Relaxed structures: Fm-3m LiBr(100) on Pm-3m CsPbCl3(100)

2 cells of LiBr(100) on 1 of CsPbCl3(100), with [010] along [010]; the film is strained by +3.4% and +3.4% in the plane and −1.9% along its normal. The learned potential PET-MAD placed the film on the substrate, for up to three pairs of terminations. DFT then relaxed up to 6 Å on each side of the interface, with the rest of the substrate held and the rest of the film rigid, and the same atoms of each slab alone.

The interface (14 Br, 12 Cl, 4 Cs, 14 Li and 4 Pb atoms), relaxed in r2SCAN+rVV10:
48
Lattice="5.6251 0 0 0 5.6251 0 0 0 51.84" pbc="T T F"
Cl 2.775 2.801 6.596
Cs 5.617 5.624 7.141
Pb 2.801 2.815 9.366
Cl 2.793 0.001 9.5
Cl 5.617 2.798 9.505
Cs 0 0 12.292
Cl 2.813 2.813 12.292
Cl 2.813 0 15.104
Cl 0 2.813 15.104
Pb 2.813 2.813 15.104
Cs 0 0 17.917
Cl 2.813 2.813 17.917
Cl 2.813 0 20.73
Cl 0 2.813 20.73
Pb 2.813 2.813 20.73
Cl 2.849 2.811 23.557
Cs 0.007 0.041 23.701
Pb 2.848 2.849 26.346
Cl 2.867 0.038 26.437
Cl 0.036 2.852 26.437
Br 0.055 0.041 29.166
Li 2.908 0.037 29.162
Li 0.052 2.846 29.161
Br 2.868 2.853 29.312
Li 0.064 0.039 31.798
Br 2.869 0.042 31.87
Br 0.057 2.853 31.87
Li 2.86 2.837 31.988
Br 0.056 0.041 34.549
Li 2.869 0.041 34.549
Li 0.056 2.854 34.549
Br 2.869 2.854 34.549
Li 0.056 0.041 37.218
Br 2.869 0.041 37.218
Br 0.056 2.854 37.218
Li 2.869 2.854 37.218
Br 0.056 0.041 39.886
Li 2.869 0.041 39.886
Li 0.056 2.854 39.886
Br 2.869 2.854 39.886
Br 2.867 0.039 42.516
Br 0.055 2.851 42.516
Li 0.072 0.052 42.595
Li 2.884 2.864 42.595
Li 2.871 0.046 45.048
Li 0.058 2.859 45.048
Br 0.058 0.04 45.261
Br 2.871 2.853 45.261

The strained slab of Fm-3m LiBr(100) alone (14 Br and 14 Li atoms), relaxed in r2SCAN+rVV10:
28
Lattice="5.6251 0 0 0 5.6251 0 0 0 30.24" pbc="T T F"
Br 0.062 0.048 7.077
Br 2.874 2.861 7.077
Li 2.872 0.05 7.291
Li 0.06 2.863 7.291
Li 0.061 0.05 9.743
Li 2.874 2.863 9.743
Br 2.875 0.049 9.822
Br 0.062 2.861 9.822
Br 0.061 0.05 12.451
Li 2.873 0.05 12.451
Li 0.061 2.862 12.451
Br 2.873 2.862 12.451
Li 0.061 0.05 15.12
Br 2.873 0.05 15.12
Br 0.061 2.862 15.12
Li 2.873 2.862 15.12
Br 0.061 0.05 17.788
Li 2.873 0.05 17.788
Li 0.061 2.862 17.788
Br 2.873 2.862 17.788
Br 2.872 0.047 20.418
Br 0.059 2.86 20.418
Li 0.076 0.06 20.497
Li 2.889 2.872 20.497
Li 2.876 0.055 22.95
Li 0.063 2.867 22.95
Br 0.063 0.049 23.163
Br 2.875 2.861 23.163

The interface (14 Br, 12 Cl, 4 Cs, 14 Li and 4 Pb atoms), relaxed in r2SCAN+rVV10:
48
Lattice="5.6251 0 0 0 5.6251 0 0 0 51.84" pbc="T T F"
Pb 2.801 2.806 6.765
Cl 5.622 2.8 7.159
Cl 2.805 5.62 7.159
Cl 2.81 2.803 9.44
Cs 5.623 5.618 9.487
Cl 2.813 0 12.312
Cl 0 2.813 12.312
Pb 2.813 2.813 12.312
Cs 0 0 15.124
Cl 2.813 2.813 15.124
Cl 2.813 0 17.937
Cl 0 2.813 17.937
Pb 2.813 2.813 17.937
Cs 0 0 20.749
Cl 2.813 2.813 20.749
Cl 2.822 0.027 23.472
Cl 0.014 2.872 23.489
Pb 2.83 2.834 23.592
Cs 5.586 0.144 25.92
Cl 2.942 2.63 26.39
Li 3 2.588 28.81
Br 0.17 2.605 28.996
Br 2.981 5.421 28.99
Li 0.469 5.115 29.427
Li 0.146 2.548 31.691
Br 2.983 2.61 31.704
Li 3.042 5.437 31.687
Br 0.164 5.426 31.812
Br 0.177 2.602 34.406
Li 2.989 2.602 34.406
Li 0.177 5.415 34.406
Br 2.989 5.415 34.406
Li 0.177 2.602 37.075
Br 2.989 2.602 37.075
Br 0.177 5.415 37.075
Li 2.989 5.415 37.075
Br 0.177 2.602 39.744
Li 2.989 2.602 39.744
Li 0.177 5.415 39.744
Br 2.989 5.415 39.744
Br 2.988 2.6 42.373
Br 0.175 5.412 42.373
Li 0.192 2.613 42.452
Li 3.005 5.425 42.452
Li 2.991 2.607 44.905
Li 0.179 5.42 44.905
Br 0.179 2.601 45.118
Br 2.991 5.414 45.118
